Relaxed structures from a DFT study of a Ge vacancy near the interface of SiO2 on Si0.75Ge0.25(001) strained to Si

They can include metastable forms and reference structures, such as a clean host or a free molecule. Learned potentials proposed many of the starting structures, and made any amorphous part.

A periodic cell (Ge19H6O69Si113, charge -3, net moment 1 μB), relaxed in r2SCAN:
207
Lattice="10.8886 0 0 0 10.8886 0 0.5327 0.1803 30.2467" pbc="T T T"
O 2.794 8.226 0.142
O 8.286 2.752 0.242
Si 1.641 7.139 0.642
Si 4.374 4.133 0.698
Si 3.905 9.345 0.673
Si 1.276 1.348 0.777
Si 7.224 1.611 0.811
Si 7.433 7.444 0.837
Si 9.125 9.152 0.814
Si 9.397 3.806 0.885
Si 2.77 5.438 1.885
Si 2.807 0.07 2.001
Si 8.297 5.561 2.005
Si 0.071 8.235 2.003
Si 5.546 8.269 2.002
Si 5.66 2.806 2.104
Si 8.258 10.897 2.142
Si 10.872 2.628 2.225
Si 4.172 6.811 3.287
Si 4.179 1.442 3.363
Si 1.433 4.098 3.366
Si 6.979 4.191 3.444
Si 9.669 6.851 3.416
Si 1.448 9.585 3.372
Si 6.82 9.624 3.478
Si 9.547 1.331 3.593
Si 2.825 2.787 4.725
Si 2.841 8.199 4.668
Si 8.271 8.235 4.729
Ge 10.934 5.428 4.837
Ge 5.497 5.48 4.782
Ge 5.483 0.116 4.878
Si 8.259 2.817 4.861
Ge 0.086 10.851 4.863
Ge 1.5 6.863 6.144
Ge 1.465 1.431 6.183
Si 4.143 4.082 6.172
Ge 6.947 6.874 6.169
Si 4.123 9.527 6.153
Si 9.573 9.523 6.225
Ge 6.866 1.558 6.328
Si 9.52 4.131 6.327
Si 2.856 5.473 7.532
Si 5.509 8.2 7.519
Si 10.966 8.165 7.54
Si 2.811 10.883 7.535
Si 8.252 0.05 7.582
Si 10.952 2.768 7.592
Si 5.495 2.975 7.748
Si 8.055 5.424 7.732
Si 4.161 1.391 8.852
Si 1.523 4.069 8.894
Si 4.442 6.591 8.867
Si 9.607 6.79 8.865
Si 1.503 9.47 8.881
Si 6.911 9.517 8.895
Si 9.532 1.474 8.963
Si 6.265 4.646 9.478
Ge 10.984 5.392 10.248
Si 2.978 8.069 10.197
Si 8.271 8.123 10.239
Ge 5.525 10.914 10.247
Si 2.907 2.739 10.278
Si 8.093 2.939 10.313
Ge 10.976 10.867 10.273
Si 4.506 4.071 11.418
Ge 6.904 6.533 11.432
Ge 1.563 1.335 11.648
Ge 1.583 6.736 11.617
Si 9.618 9.429 11.611
Si 4.213 9.491 11.63
Ge 6.925 1.384 11.705
Si 9.662 4.029 11.699
Si 5.643 8.094 12.841
Si 3.085 5.345 12.883
Si 10.993 8.062 12.95
Si 11.08 2.683 13.014
Si 8.354 5.435 13.038
Si 8.273 10.774 12.964
Si 5.531 2.755 13.103
Si 2.901 10.843 13.081
Si 9.647 1.256 14.226
Si 1.678 4.021 14.289
Si 4.317 6.838 14.271
Si 1.454 9.393 14.273
Si 6.911 9.423 14.332
Si 7.01 4.096 14.429
Si 9.693 6.761 14.439
Si 4.22 1.37 14.513
Si 2.853 8.098 15.63
Si 10.928 10.705 15.553
Si 8.393 2.624 15.655
Ge 0.296 5.37 15.701
Ge 5.797 5.694 15.775
Si 8.306 8.163 15.757
Ge 5.634 10.849 15.825
Si 3.074 2.927 15.895
O 1.095 0.797 16.345
Si 10.124 3.604 16.881
Si 4.248 4.566 17.031
Si 4.007 9.557 17.025
Si 9.431 9.71 17.039
Si 7.333 1.121 17.099
Si 1.859 6.524 17.063
Si 0.83 1.991 17.4
O 2.337 2.604 17.401
Ge 6.96 7.131 17.461
O 3.069 5.563 17.63
O 8.405 10.871 17.63
H 3.079 10.473 17.749
H 9.732 4.024 18.243
O 5.062 3.961 18.323
O 6.832 1.966 18.425
O 1.129 7.162 18.39
O 10.019 8.934 18.381
Si 5.369 8.527 18.567
O 0.336 1.273 18.778
Si 6.36 3.372 19.065
Si 10.663 7.64 19.114
O 7.597 4.43 19.159
O 9.617 6.391 19.198
Si 8.028 6.002 19.349
O 5.949 9.827 19.44
O 4.769 7.522 19.75
Si 10.928 1.252 20.348
O 5.873 3.087 20.577
O 11.079 8.124 20.615
O 9.338 1.191 20.726
Si 5.644 10.401 20.92
O 0.698 10.776 20.949
O 4.648 0.784 20.995
O 0.671 2.596 20.963
O 7.762 6.312 20.955
O 3.273 2.981 21.215
Si 4.577 7.669 21.347
Si 4.732 2.344 21.428
Si 10.932 9.423 21.559
O 7.035 10.9 21.56
O 1.601 4.965 21.664
O 3.055 7.267 21.728
Si 8.596 0.24 21.819
Si 1.811 3.346 21.812
O 4.936 9.201 21.766
O 9.345 9.692 21.801
O 5.536 6.683 22.192
Si 7.034 6.119 22.389
Si 2.342 6.085 22.568
O 6.991 4.562 22.863
O 5.211 2.537 22.97
O 0.757 9.16 22.979
O 8.751 0.911 23.277
O 1.604 2.819 23.324
O 3.481 5.263 23.373
O 7.721 6.972 23.592
O 1.343 6.713 23.666
Si 6.204 3.503 23.813
H 2.03 3.258 24.068
Si 0.656 8.085 24.176
O 10.017 7.759 24.508
O 7.219 2.558 24.637
Si 8.104 1.205 24.722
O 5.341 4.346 24.894
Si 3.933 5.13 24.911
Si 8.572 7.234 24.947
O 7.188 10.818 25.169
O 1.367 8.671 25.483
O 2.75 4.242 25.581
O 4.08 6.591 25.566
O 9.337 1.471 25.728
O 8.703 5.836 25.764
O 7.937 8.388 25.903
O 5.425 8.861 25.985
H 2.83 10.623 26.126
Si 6.873 9.585 26.19
O 0.75 2.737 26.4
Si 4.535 7.682 26.682
Si 2.122 9.463 26.68
Si 10.147 2.267 26.88
Si 2.024 3.607 26.889
O 9.328 3.633 27.206
Si 8.952 5.216 27.25
O 3.215 8.402 27.281
O 3.104 2.65 27.603
O 5.269 4.187 27.67
O 6.917 10.222 27.677
O 1.607 4.822 27.849
O 5.388 6.861 27.789
O 1.044 9.975 27.766
O 10.173 6.054 27.926
O 5.355 1.472 27.979
O 10.331 1.214 28.091
O 7.581 5.389 28.075
Si 4.561 2.848 28.288
Si 6.001 5.471 28.379
Si 6.134 0.267 28.767
Si 0.555 5.569 28.837
Si 11.025 10.816 28.829
O 1.357 6.777 29.535
O 9.925 9.822 29.47
H 7.649 7.387 29.649
O 5.076 10.221 29.551
O 7.192 0.989 29.731
O 4.425 3.141 29.864
O 10.866 4.49 29.871
O 1.042 0.442 30.042
O 5.733 5.388 29.969
H 2.327 2.549 30.104

A periodic cell (Ge19H6O69Si113, charge -2), relaxed in r2SCAN:
207
Lattice="10.8886 0 0 0 10.8886 0 0.5327 0.1803 30.2467" pbc="T T T"
O 2.764 8.175 0.179
O 8.279 2.675 0.282
Si 1.612 7.077 0.648
Si 4.357 4.088 0.692
Si 3.892 9.294 0.662
Si 1.248 1.276 0.754
Si 7.199 1.538 0.818
Si 7.409 7.364 0.797
Si 9.102 9.091 0.793
Si 9.392 3.752 0.872
Si 2.755 5.388 1.903
Si 2.785 0.019 2.005
Si 8.271 5.5 2
Si 0.046 8.174 2.018
Si 5.531 8.18 1.983
Si 5.63 2.736 2.109
Si 10.883 2.585 2.22
Si 8.234 10.822 2.155
Si 4.158 6.748 3.306
Si 4.166 1.363 3.391
Si 1.423 4.052 3.391
Si 6.949 4.128 3.442
Si 9.634 6.777 3.43
Si 1.429 9.531 3.381
Si 6.794 9.516 3.472
Si 9.563 1.259 3.568
Si 2.816 8.142 4.696
Si 2.829 2.745 4.757
Si 8.253 2.731 4.832
Ge 5.487 5.422 4.798
Si 8.224 8.139 4.784
Ge 10.918 5.378 4.855
Ge 10.965 10.794 4.878
Ge 5.445 10.854 4.876
Ge 1.469 1.379 6.179
Ge 6.885 1.381 6.231
Si 4.141 4.06 6.213
Ge 1.476 6.808 6.166
Si 4.103 9.409 6.234
Si 9.558 9.448 6.227
Si 9.515 4.038 6.309
Ge 6.871 6.797 6.252
Si 5.508 2.734 7.604
Si 10.961 2.708 7.587
Si 2.832 5.461 7.582
Si 10.935 8.117 7.572
Si 2.79 10.844 7.552
Si 8.243 10.84 7.595
Si 8.097 5.357 7.734
Si 5.435 8.057 7.688
Si 9.605 1.345 8.937
Si 4.129 1.359 8.875
Si 1.501 4.039 8.885
Si 9.573 6.752 8.93
Si 1.429 9.498 8.897
Si 6.866 9.467 8.937
Si 6.648 4.027 9.226
Si 4.191 6.588 9.154
Si 2.846 8.196 10.239
Si 8.283 2.727 10.318
Si 3.063 2.926 10.251
Ge 11.012 5.395 10.267
Si 8.188 8.061 10.296
Ge 5.521 10.921 10.274
Ge 11.01 10.882 10.318
Si 4.839 4.682 11.015
Ge 1.653 1.464 11.602
Ge 6.753 6.583 11.619
Si 9.581 9.438 11.623
Ge 6.915 1.395 11.735
Si 9.668 4.064 11.703
Ge 1.537 6.806 11.652
Si 4.181 9.551 11.667
Si 3.198 5.495 12.78
Si 5.578 2.994 12.941
Si 0.242 2.751 12.993
Si 10.972 8.127 12.982
Si 5.636 8.243 12.951
Si 8.285 10.821 12.991
Si 8.352 5.47 13.061
Si 2.919 10.957 13.084
Si 9.693 1.317 14.211
Si 1.778 4.112 14.194
Si 4.32 6.931 14.315
Si 1.473 9.471 14.261
Si 4.303 1.527 14.408
Si 7.042 4.124 14.447
Si 9.704 6.804 14.449
Si 6.936 9.527 14.406
Ge 0.38 5.43 15.638
Si 10.948 10.76 15.552
Si 8.452 2.681 15.662
Si 2.865 8.202 15.657
Ge 5.651 0.109 15.815
Si 3.13 3.016 15.838
Ge 5.831 5.753 15.766
Si 8.322 8.203 15.784
O 1.127 0.844 16.332
Si 10.204 3.672 16.841
Si 4.282 4.633 17.018
Si 4.034 9.68 17.019
Si 9.459 9.758 17.045
Si 7.376 1.187 17.105
Si 1.892 6.592 17.057
O 2.395 2.656 17.337
Si 0.886 2.045 17.384
Ge 6.968 7.177 17.472
O 3.106 5.633 17.617
O 8.421 10.91 17.628
H 3.115 10.573 17.783
H 9.819 4.159 18.183
O 5.09 4.004 18.3
O 6.87 2.016 18.432
O 1.136 7.184 18.385
O 10.06 8.992 18.383
Si 5.382 8.594 18.55
O 0.388 1.332 18.766
Si 6.383 3.422 19.059
O 7.627 4.472 19.141
Si 10.683 7.685 19.114
O 9.625 6.449 19.193
Si 8.044 6.043 19.35
O 5.984 9.872 19.431
O 4.756 7.591 19.724
Si 10.949 1.293 20.334
O 5.882 3.143 20.567
O 11.109 8.161 20.613
O 9.356 1.227 20.71
Si 5.66 10.447 20.906
O 0.712 10.814 20.942
O 4.66 0.826 20.96
O 0.674 2.641 20.954
O 7.781 6.327 20.959
O 3.28 3.02 21.189
Si 4.588 7.717 21.327
Si 4.739 2.383 21.403
Si 10.942 9.461 21.551
O 7.045 10.956 21.552
O 1.617 5.003 21.653
O 3.071 7.305 21.724
Si 8.61 0.274 21.799
Si 1.821 3.383 21.795
O 4.954 9.245 21.753
O 9.35 9.722 21.768
O 5.547 6.72 22.162
Si 7.035 6.139 22.382
Si 2.359 6.119 22.557
O 6.979 4.586 22.871
O 5.207 2.557 22.951
O 0.738 9.195 22.987
O 8.765 0.916 23.274
O 1.619 2.845 23.305
O 3.491 5.29 23.37
O 7.724 6.983 23.592
O 1.359 6.745 23.656
Si 6.199 3.511 23.805
H 2.054 3.277 24.046
Si 0.657 8.105 24.17
O 10.028 7.751 24.526
O 7.211 2.553 24.624
Si 8.088 1.195 24.707
O 5.331 4.335 24.902
Si 3.924 5.121 24.907
Si 8.576 7.231 24.945
O 7.167 10.806 25.153
O 1.373 8.688 25.48
O 2.736 4.223 25.565
O 4.059 6.566 25.598
O 9.305 1.44 25.744
O 8.694 5.828 25.766
O 7.939 8.381 25.905
O 5.418 8.831 25.989
Si 6.864 9.569 26.17
H 2.824 10.634 26.178
O 0.73 2.701 26.395
Si 4.524 7.663 26.696
Si 2.118 9.455 26.692
Si 10.128 2.237 26.879
Si 2.006 3.578 26.863
O 9.318 3.61 27.211
Si 8.932 5.191 27.241
O 3.209 8.394 27.3
O 3.083 2.623 27.589
O 5.247 4.158 27.681
O 6.901 10.203 27.665
O 1.586 4.788 27.835
O 5.368 6.84 27.817
O 1.029 9.937 27.789
O 10.145 6.025 27.944
O 5.328 1.442 28
O 10.317 1.185 28.101
O 7.561 5.354 28.073
Si 4.531 2.82 28.284
Si 5.982 5.442 28.38
Si 6.111 0.226 28.756
Si 0.533 5.52 28.824
Si 10.983 10.768 28.826
O 9.876 9.763 29.455
O 5.061 10.167 29.546
O 1.332 6.718 29.55
H 7.658 7.325 29.604
O 7.171 0.926 29.74
O 4.38 3.113 29.865
O 10.851 4.428 29.856
H 2.304 2.427 30.035
O 5.726 5.342 29.979
O 0.954 0.358 30.096

A periodic cell (Ge19H6O69Si113, charge -2), relaxed in r2SCAN:
207
Lattice="10.8886 0 0 0 10.8886 0 0.5327 0.1803 30.2467" pbc="T T T"
O 2.817 8.227 0.159
O 8.328 2.738 0.257
Si 1.661 7.13 0.618
Si 1.291 1.32 0.735
Si 4.411 4.141 0.662
Si 3.94 9.346 0.654
Si 7.253 1.594 0.787
Si 7.457 7.422 0.784
Si 9.152 9.139 0.774
Si 9.438 3.812 0.86
Si 2.817 5.444 1.867
Si 2.833 0.074 1.991
Si 8.321 5.562 1.988
Si 0.102 8.232 1.99
Si 5.586 8.244 1.975
Si 5.689 2.802 2.078
Si 8.294 10.883 2.122
Si 0.043 2.639 2.201
Si 1.501 4.105 3.347
Si 4.212 6.806 3.281
Si 4.218 1.441 3.353
Si 7.004 4.187 3.423
Si 9.698 6.842 3.404
Si 1.476 9.586 3.365
Si 6.852 9.6 3.45
Si 9.611 1.313 3.55
Si 2.88 2.796 4.742
Si 2.879 8.205 4.673
Si 8.295 8.224 4.745
Ge 5.518 0.091 4.839
Si 8.311 2.795 4.813
Ge 0.142 5.45 4.793
Ge 5.539 5.48 4.777
Ge 0.128 10.852 4.865
Ge 1.52 1.428 6.18
Si 4.195 4.109 6.196
Si 9.661 4.094 6.215
Ge 1.548 6.874 6.157
Ge 6.945 6.875 6.185
Si 4.161 9.54 6.158
Si 9.611 9.519 6.223
Ge 6.935 1.489 6.251
Si 11.013 2.753 7.594
Si 2.876 5.482 7.57
Si 8.312 5.468 7.568
Si 5.534 8.237 7.555
Si 11.004 8.184 7.558
Si 2.852 10.91 7.561
Si 8.281 10.913 7.589
Si 5.568 2.863 7.652
Si 4.204 1.409 8.906
Si 1.523 4.092 8.924
Si 4.229 6.836 8.938
Si 9.628 6.866 8.915
Si 6.973 9.497 8.933
Si 1.464 9.56 8.908
Si 9.621 1.411 8.957
Si 6.918 4.267 9.046
Si 2.929 2.792 10.307
Si 8.272 2.815 10.329
Ge 10.98 5.431 10.273
Si 8.084 7.936 10.328
Si 2.843 8.209 10.26
Ge 5.549 10.883 10.269
Ge 10.948 10.851 10.335
Ge 5.779 5.897 10.558
Si 4.317 4.184 11.633
Si 9.507 9.36 11.559
Ge 1.561 1.37 11.656
Ge 6.893 1.411 11.713
Si 9.574 4.182 11.744
Ge 1.522 6.788 11.681
Si 4.291 9.419 11.672
Si 5.751 7.819 12.794
Si 8.226 10.755 12.942
Si 11.017 2.73 13.036
Si 10.911 8.095 12.984
Si 5.542 2.826 13.137
Si 2.921 5.393 13.06
Si 8.18 5.668 13.074
Si 2.926 10.846 13.104
Si 9.602 1.246 14.207
Si 4.298 6.847 14.337
Si 6.878 9.35 14.288
Si 1.435 9.409 14.272
Si 1.566 4.025 14.399
Si 4.224 1.399 14.523
Si 7.017 4.168 14.463
Si 9.664 6.768 14.503
Si 10.91 10.726 15.551
Si 8.383 2.632 15.651
Si 2.82 8.129 15.662
Ge 11.116 5.385 15.816
Ge 5.765 5.696 15.849
Si 8.291 8.199 15.787
Ge 5.63 10.83 15.794
Si 3.049 2.937 15.935
O 1.073 0.851 16.303
Si 10.079 3.589 16.954
Si 3.986 9.595 17.036
Si 7.315 1.132 17.089
Si 4.21 4.577 17.093
Si 1.833 6.551 17.11
Si 9.421 9.741 17.067
Si 0.814 1.989 17.421
O 2.327 2.591 17.44
Ge 6.94 7.165 17.481
O 8.399 10.908 17.647
O 3.035 5.583 17.676
H 3.081 10.542 17.749
H 9.641 3.93 18.323
O 6.787 1.989 18.393
O 4.995 3.96 18.393
O 1.122 7.21 18.432
O 9.999 8.961 18.409
Si 5.347 8.557 18.579
O 0.335 1.21 18.769
Si 6.328 3.378 19.081
Si 10.638 7.661 19.14
O 7.548 4.456 19.152
O 9.601 6.402 19.184
Si 8.01 6.019 19.35
O 5.932 9.848 19.456
O 4.744 7.543 19.75
Si 10.932 1.235 20.343
O 5.892 3.056 20.6
O 9.341 1.185 20.72
O 11.037 8.124 20.651
O 0.686 2.591 20.919
Si 5.641 10.402 20.946
O 4.636 0.775 21.04
O 7.766 6.32 20.959
O 0.7 10.771 20.971
O 3.284 2.987 21.227
Si 4.57 7.669 21.351
Si 4.735 2.338 21.453
O 1.599 4.964 21.642
Si 10.927 9.428 21.592
O 7.037 10.904 21.572
O 3.046 7.275 21.732
Si 8.596 0.257 21.829
Si 1.807 3.344 21.789
O 4.951 9.19 21.789
O 9.347 9.711 21.858
O 5.525 6.661 22.176
Si 7.028 6.115 22.384
Si 2.336 6.079 22.553
O 7.003 4.559 22.864
O 5.213 2.541 22.995
O 0.774 9.158 23.001
O 8.745 0.966 23.271
O 1.572 2.821 23.3
O 3.479 5.258 23.355
O 7.7 6.975 23.592
O 1.339 6.693 23.664
Si 6.212 3.512 23.823
H 2.021 3.251 24.035
Si 0.659 8.065 24.177
O 10.014 7.748 24.492
Si 8.105 1.222 24.722
O 7.216 2.573 24.673
O 5.352 4.375 24.894
Si 3.935 5.139 24.889
Si 8.571 7.229 24.932
O 7.204 10.819 25.155
O 1.357 8.624 25.506
O 2.762 4.238 25.562
O 4.066 6.6 25.553
O 9.341 1.466 25.736
O 8.711 5.827 25.749
O 7.948 8.379 25.901
O 5.437 8.864 25.963
H 2.818 10.607 26.077
Si 6.888 9.581 26.165
O 0.766 2.728 26.396
Si 4.547 7.686 26.658
Si 2.132 9.449 26.662
Si 10.163 2.263 26.873
Si 2.043 3.602 26.865
O 9.353 3.633 27.211
Si 8.972 5.214 27.229
O 3.24 8.415 27.282
O 3.126 2.648 27.585
O 5.296 4.183 27.657
O 6.934 10.215 27.66
O 1.636 4.818 27.834
O 5.407 6.861 27.763
O 1.077 9.977 27.769
O 10.194 6.056 27.908
O 5.377 1.474 27.978
O 10.354 1.214 28.094
O 7.609 5.391 28.069
Si 4.579 2.85 28.268
Si 6.025 5.475 28.347
Si 6.161 0.264 28.741
Si 0.58 5.57 28.804
Si 11.033 10.802 28.81
O 9.926 9.794 29.433
O 1.377 6.777 29.518
O 5.108 10.222 29.543
H 7.7 7.382 29.591
O 7.229 0.975 29.711
O 4.434 3.152 29.848
O 10.897 4.494 29.85
O 5.763 5.398 29.945
H 2.346 2.47 30.014
O 1.003 0.395 30.078

A periodic cell (Ge19H6O69Si113, charge -2), relaxed in r2SCAN:
207
Lattice="10.8886 0 0 0 10.8886 0 0.5327 0.1803 30.2467" pbc="T T T"
O 2.794 8.224 0.165
O 8.284 2.751 0.256
Si 1.636 7.129 0.628
Si 4.378 4.138 0.678
Si 3.909 9.351 0.66
Si 1.256 1.335 0.756
Si 7.219 1.602 0.797
Si 7.421 7.437 0.812
Si 9.125 9.153 0.8
Si 9.398 3.817 0.866
Si 2.774 5.438 1.884
Si 2.802 0.079 1.997
Si 8.288 5.568 2.002
Si 0.077 8.231 2
Si 5.549 8.264 2.003
Si 8.26 0.013 2.143
Si 5.655 2.803 2.096
Si 10.874 2.639 2.219
Si 4.179 6.801 3.292
Si 4.179 1.44 3.367
Si 1.431 4.108 3.371
Si 6.97 4.191 3.442
Si 9.67 6.849 3.415
Si 1.446 9.591 3.369
Si 6.816 9.631 3.478
Si 9.56 1.33 3.59
Si 2.826 2.791 4.738
Si 2.843 8.202 4.673
Si 8.268 8.238 4.743
Ge 10.94 5.437 4.846
Ge 5.504 5.482 4.795
Ge 5.488 0.126 4.887
Si 8.265 2.815 4.865
Ge 0.094 10.855 4.87
Ge 1.501 6.872 6.148
Ge 1.466 1.436 6.191
Si 4.148 4.086 6.184
Ge 6.949 6.873 6.179
Si 4.125 9.534 6.156
Si 9.574 9.533 6.231
Ge 6.864 1.569 6.338
Si 9.522 4.142 6.329
Si 2.858 5.485 7.539
Si 5.512 8.202 7.527
Si 10.971 8.175 7.549
Si 2.816 10.892 7.542
Si 8.252 0.063 7.593
Si 10.953 2.776 7.599
Si 8.057 5.426 7.748
Si 5.509 2.993 7.77
Si 4.172 1.397 8.854
Si 1.526 4.077 8.899
Si 4.439 6.602 8.881
Si 9.618 6.79 8.867
Si 1.504 9.482 8.889
Si 6.912 9.524 8.901
Si 9.534 1.483 8.975
Si 6.256 4.676 9.556
Si 2.976 8.078 10.206
Si 8.282 8.128 10.235
Si 2.911 2.741 10.278
Si 8.098 2.947 10.329
Ge 10.991 5.396 10.257
Ge 5.531 10.921 10.255
Ge 10.98 10.877 10.281
Si 4.508 4.065 11.428
Ge 6.928 6.535 11.433
Ge 1.588 6.741 11.622
Si 9.626 9.431 11.614
Si 4.22 9.494 11.634
Ge 1.573 1.338 11.653
Ge 6.935 1.383 11.711
Si 9.675 4.028 11.708
Si 5.646 8.088 12.839
Si 3.09 5.352 12.888
Si 11.093 2.681 13.022
Si 8.365 5.433 13.045
Si 11 8.064 12.954
Si 8.28 10.774 12.967
Si 5.544 2.752 13.11
Si 2.908 10.846 13.087
Si 9.654 1.254 14.229
Si 1.689 4.02 14.294
Si 4.326 6.837 14.276
Si 1.462 9.394 14.277
Si 6.921 9.417 14.331
Si 7.017 4.097 14.436
Si 9.701 6.763 14.445
Si 4.228 1.369 14.519
Si 2.861 8.099 15.631
Si 10.938 10.706 15.558
Si 8.403 2.625 15.658
Ge 0.305 5.37 15.703
Ge 5.805 5.695 15.781
Si 8.314 8.163 15.762
Ge 5.644 10.844 15.821
Si 3.084 2.925 15.902
O 1.107 0.808 16.331
Si 10.134 3.604 16.884
Si 4.256 4.567 17.038
Si 4.015 9.558 17.023
Si 9.441 9.711 17.046
Si 7.34 1.12 17.098
Si 1.865 6.527 17.065
Si 0.839 1.989 17.402
O 2.345 2.605 17.404
Ge 6.968 7.13 17.463
O 3.074 5.564 17.626
O 8.413 10.872 17.627
H 3.086 10.48 17.737
H 9.74 4.031 18.242
O 5.068 3.968 18.329
O 6.827 1.964 18.415
O 1.133 7.167 18.386
O 10.022 8.933 18.384
Si 5.374 8.529 18.567
O 0.341 1.258 18.768
Si 6.366 3.37 19.068
Si 10.668 7.638 19.117
O 7.606 4.425 19.151
O 9.624 6.387 19.191
Si 8.037 5.995 19.347
O 5.954 9.827 19.436
O 4.769 7.521 19.741
Si 10.934 1.244 20.342
O 5.883 3.08 20.577
O 11.083 8.119 20.617
O 9.343 1.183 20.717
O 0.679 2.591 20.946
O 7.765 6.308 20.948
Si 5.648 10.398 20.919
O 0.705 10.769 20.945
O 4.653 0.78 20.993
O 3.281 2.981 21.205
Si 4.577 7.665 21.34
Si 4.737 2.34 21.426
Si 10.938 9.419 21.56
O 7.041 10.895 21.556
O 1.603 4.96 21.654
O 3.055 7.263 21.719
Si 8.601 0.236 21.814
Si 1.815 3.341 21.798
O 4.941 9.195 21.76
O 9.352 9.689 21.803
O 5.535 6.674 22.18
Si 7.034 6.114 22.38
Si 2.343 6.08 22.557
O 6.996 4.559 22.859
O 5.212 2.535 22.969
O 0.763 9.156 22.981
O 8.754 0.913 23.27
O 1.608 2.811 23.31
O 3.484 5.26 23.363
O 7.719 6.97 23.582
O 1.346 6.705 23.661
Si 6.207 3.502 23.808
H 2.043 3.248 24.049
Si 0.658 8.075 24.171
O 10.018 7.75 24.504
O 7.22 2.558 24.638
Si 8.103 1.204 24.712
O 5.345 4.348 24.891
Si 3.935 5.128 24.899
Si 8.57 7.229 24.935
O 7.188 10.816 25.161
O 1.362 8.654 25.487
O 2.754 4.236 25.572
O 4.073 6.587 25.564
O 9.335 1.464 25.727
O 8.696 5.829 25.756
O 7.935 8.38 25.896
O 5.422 8.859 25.975
H 2.812 10.622 26.125
Si 6.873 9.579 26.172
O 0.749 2.731 26.4
Si 4.534 7.681 26.67
Si 2.118 9.453 26.675
Si 10.145 2.261 26.872
Si 2.026 3.602 26.874
O 9.329 3.628 27.208
Si 8.95 5.211 27.236
O 3.218 8.403 27.283
O 3.104 2.646 27.598
O 5.272 4.184 27.667
O 6.917 10.214 27.666
O 1.614 4.817 27.841
O 5.39 6.863 27.781
O 1.042 9.957 27.774
O 10.172 6.051 27.917
O 5.359 1.474 27.983
O 10.33 1.209 28.09
O 7.586 5.388 28.077
Si 4.559 2.848 28.279
Si 6.004 5.473 28.364
Si 6.139 0.261 28.749
Si 0.557 5.566 28.815
Si 11.013 10.803 28.816
O 1.353 6.774 29.526
O 9.905 9.81 29.46
O 5.083 10.218 29.546
H 7.657 7.404 29.618
O 7.202 0.971 29.723
O 4.416 3.145 29.859
O 10.87 4.492 29.861
O 5.737 5.394 29.959
O 1.007 0.414 30.059
H 2.313 2.516 30.067
